Relaxed structures: Imm2 Cu2GeTe3(121) on P63/mmc MoS2(0001)

2 cells of Cu2GeTe3(121) on 12 of MoS2(0001), with [3-1-1] along [1-210]; the film is strained by +0.7% and −0.5% in the plane and −0.1% along its normal. The learned potential PET-MAD placed the film on the substrate, for up to three pairs of terminations. DFT then relaxed up to 6 Å on each side of the interface, with the rest of the substrate held and the rest of the film rigid, and the same atoms of each slab alone.

The interface (16 Cu, 8 Ge, 48 Mo, 96 S and 24 Te atoms), relaxed in r2SCAN+rVV10:
192
Lattice="-4.7622 -8.2483 0 9.5243 -5.4989 0 0 0 50.4" pbc="T T F"
S 1.586 -10.08 7.319
S 4.761 -10.08 7.319
S -3.176 -7.33 7.319
S -0.001 -7.33 7.319
S 3.174 -7.33 7.319
S 6.348 -7.33 7.319
S -1.589 -4.581 7.319
S 1.586 -4.581 7.319
S 4.761 -4.581 7.319
S 7.936 -4.581 7.319
S -0.001 -1.832 7.319
S 3.174 -1.832 7.319
Mo 4.76 -11.914 8.874
Mo -0.002 -9.164 8.874
Mo 3.173 -9.164 8.874
Mo 6.347 -9.164 8.874
Mo -1.59 -6.415 8.874
Mo 1.585 -6.415 8.874
Mo 4.76 -6.415 8.874
Mo 7.935 -6.415 8.874
Mo -0.002 -3.666 8.874
Mo 3.173 -3.666 8.874
Mo 6.347 -3.666 8.874
Mo 1.585 -0.916 8.874
S 1.585 -10.079 10.43
S 4.76 -10.079 10.43
S -3.177 -7.33 10.43
S -0.002 -7.33 10.43
S 3.173 -7.33 10.43
S 6.347 -7.33 10.43
S -1.589 -4.58 10.43
S 1.585 -4.58 10.43
S 4.76 -4.58 10.43
S 7.935 -4.581 10.43
S -0.002 -1.831 10.43
S 3.173 -1.831 10.43
S 4.762 -11.914 13.48
S 0 -9.165 13.48
S 3.175 -9.165 13.48
S 6.349 -9.165 13.48
S -1.587 -6.415 13.48
S 1.587 -6.415 13.48
S 4.762 -6.415 13.48
S 7.937 -6.415 13.48
S 0 -3.666 13.48
S 3.175 -3.666 13.48
S 6.349 -3.666 13.48
S 1.587 -0.917 13.48
Mo 1.587 -10.081 15.036
Mo 4.762 -10.081 15.036
Mo -3.175 -7.332 15.036
Mo 0 -7.332 15.036
Mo 3.175 -7.332 15.036
Mo 6.349 -7.332 15.036
Mo -1.587 -4.582 15.036
Mo 1.587 -4.582 15.036
Mo 4.762 -4.582 15.036
Mo 7.937 -4.582 15.036
Mo 0 -1.833 15.036
Mo 3.175 -1.833 15.036
S 4.762 -11.914 16.591
S 0 -9.165 16.591
S 3.175 -9.165 16.591
S 6.349 -9.165 16.591
S -1.587 -6.415 16.591
S 1.587 -6.415 16.591
S 4.762 -6.415 16.591
S 7.937 -6.415 16.591
S 0 -3.666 16.591
S 3.175 -3.666 16.591
S 6.349 -3.666 16.591
S 1.587 -0.917 16.591
S 1.587 -10.081 19.681
S 4.762 -10.081 19.681
S -3.175 -7.332 19.681
S 0 -7.332 19.681
S 3.175 -7.332 19.681
S 6.349 -7.332 19.681
S -1.587 -4.582 19.681
S 1.587 -4.582 19.681
S 4.762 -4.582 19.681
S 7.937 -4.582 19.681
S 0 -1.833 19.681
S 3.175 -1.833 19.681
Mo 4.762 -11.914 21.237
Mo 0 -9.165 21.237
Mo 3.175 -9.165 21.237
Mo 6.349 -9.165 21.237
Mo -1.587 -6.415 21.237
Mo 1.587 -6.415 21.237
Mo 4.762 -6.415 21.237
Mo 7.937 -6.415 21.237
Mo 0 -3.666 21.237
Mo 3.175 -3.666 21.237
Mo 6.349 -3.666 21.237
Mo 1.587 -0.917 21.237
S 1.587 -10.081 22.793
S 4.762 -10.081 22.793
S -3.175 -7.332 22.793
S 0 -7.332 22.793
S 3.175 -7.332 22.793
S 6.349 -7.332 22.793
S -1.587 -4.582 22.793
S 1.587 -4.582 22.793
S 4.762 -4.582 22.793
S 7.937 -4.582 22.793
S 0 -1.833 22.793
S 3.175 -1.833 22.793
S 1.591 -11.911 25.842
S 4.762 -11.901 25.84
S -3.171 -9.16 25.845
S 3.17 -9.16 25.842
S 6.351 -9.158 25.84
S -1.578 -6.409 25.84
S 1.585 -6.409 25.846
S 4.764 -6.411 25.84
S 7.945 -6.409 25.845
S 0.008 -3.656 25.844
S 3.176 -3.659 25.849
S -0.006 -9.162 25.851
Mo 3.183 -12.824 27.397
Mo -1.589 -10.075 27.411
Mo 1.58 -10.081 27.398
Mo 4.763 -10.073 27.4
Mo -3.173 -7.316 27.387
Mo 0.002 -7.328 27.404
Mo 3.172 -7.323 27.395
Mo 6.355 -7.325 27.395
Mo -1.581 -4.574 27.39
Mo 1.586 -4.579 27.402
Mo 4.769 -4.58 27.396
Mo 0.003 -1.826 27.404
S 3.16 -9.157 28.934
S 6.362 -9.157 28.942
S -3.18 -9.135 28.94
S 4.768 -6.414 28.948
S 1.595 -11.914 28.956
S 4.768 -11.904 28.959
S 0 -9.16 28.97
S -1.586 -6.403 28.952
S 1.588 -6.411 28.964
S 7.939 -6.408 28.961
S 0 -3.661 28.96
S 3.18 -3.674 28.951
Te 4.51 -9.262 31.935
Ge 4.657 -2.972 31.897
Te 2.128 -2.232 32.035
Te 4.732 -5.659 32.546
Te -2.361 -7.444 32.579
Ge 6.589 -10.17 32.971
Cu 7.032 -5.939 33.43
Cu -0.038 -7.498 33.5
Te -1.456 -2.687 33.74
Te 0.896 -9.784 33.867
Cu 3.399 -10.102 34.016
Cu 1.002 -3.247 34.039
Te 1.125 -5.663 34.728
Te 3.56 -12.513 34.757
Ge -3.409 -7.519 35.04
Ge 3.715 -6.008 34.972
Te 4.306 -8.517 35.795
Te 1.973 -1.766 35.833
Cu 6.876 -8.864 35.921
Cu -0.278 -10.279 36.064
Te -2.425 -5.791 36.767
Te 4.738 -4.446 36.807
Cu 0.099 -6.154 37.013
Cu 7.263 -4.786 37.007
Te 0.436 -8.567 37.776
Te 7.58 -7.193 37.776
Ge 3.006 -8.864 38.114
Ge 0.625 -1.991 38.114
Te 3.444 -11.446 38.801
Te 1.063 -4.572 38.801
Cu -3.58 -6.308 39.018
Cu 3.563 -4.934 39.018
Te -3.098 -8.647 39.898
Te 4.045 -7.273 39.898
Cu -0.523 -8.901 40.113
Cu 6.621 -7.527 40.113
Te 6.89 -10.029 40.589
Te 4.509 -3.155 40.589
Ge 2.238 -11.91 41.223
Ge -0.144 -5.036 41.223
Cu 2.477 -8.25 41.605
Cu 0.096 -1.377 41.605
Te 0.149 -7.447 42.069
Te 7.293 -6.072 42.069
Cu 5.126 -10.269 42.226
Cu 2.745 -3.395 42.226
Te 2.879 -10.262 43.119
Te 0.498 -3.389 43.119

The strained slab of Imm2 Cu2GeTe3(121) alone (16 Cu, 8 Ge and 24 Te atoms), relaxed in r2SCAN+rVV10:
48
Lattice="-4.7622 -8.2483 0 9.5243 -5.4989 0 0 0 25.6" pbc="T T F"
Te 4.378 -9.371 6.997
Ge 4.803 -2.963 7.333
Te 2.236 -2.22 7.429
Te -2.335 -7.505 8.125
Te 4.784 -5.612 8.095
Ge 6.218 -10.24 8.426
Cu 7.063 -6.007 9.012
Cu -0.011 -7.532 9.074
Te -1.569 -2.824 9.185
Cu 3.644 -10.082 9.326
Te 1.037 -9.786 9.351
Cu 0.978 -3.214 9.4
Te 3.587 -12.496 10.237
Te 1.134 -5.622 10.208
Ge 3.723 -5.979 10.468
Ge -3.394 -7.518 10.56
Te 4.344 -8.5 11.262
Te 1.96 -1.787 11.277
Cu -0.259 -10.239 11.505
Cu 6.904 -8.84 11.455
Te -2.401 -5.774 12.273
Te 4.754 -4.41 12.297
Cu 0.119 -6.131 12.495
Cu 7.276 -4.758 12.491
Te 0.459 -8.547 13.257
Te 7.602 -7.172 13.257
Ge 3.029 -8.844 13.594
Ge 0.648 -1.97 13.594
Te 3.467 -11.425 14.281
Te 1.085 -4.552 14.281
Cu -3.558 -6.288 14.498
Cu 3.586 -4.913 14.498
Te -3.076 -8.627 15.379
Te 4.067 -7.252 15.379
Cu -0.5 -8.881 15.594
Cu 6.643 -7.506 15.594
Te 6.912 -10.008 16.069
Te 4.531 -3.135 16.069
Ge 2.26 -11.889 16.703
Ge -0.121 -5.016 16.703
Cu 2.5 -8.229 17.086
Cu 0.119 -1.356 17.086
Te 0.172 -7.426 17.549
Te 7.315 -6.051 17.549
Cu 5.149 -10.248 17.707
Cu 2.768 -3.375 17.707
Te 2.902 -10.242 18.599
Te 0.521 -3.368 18.599
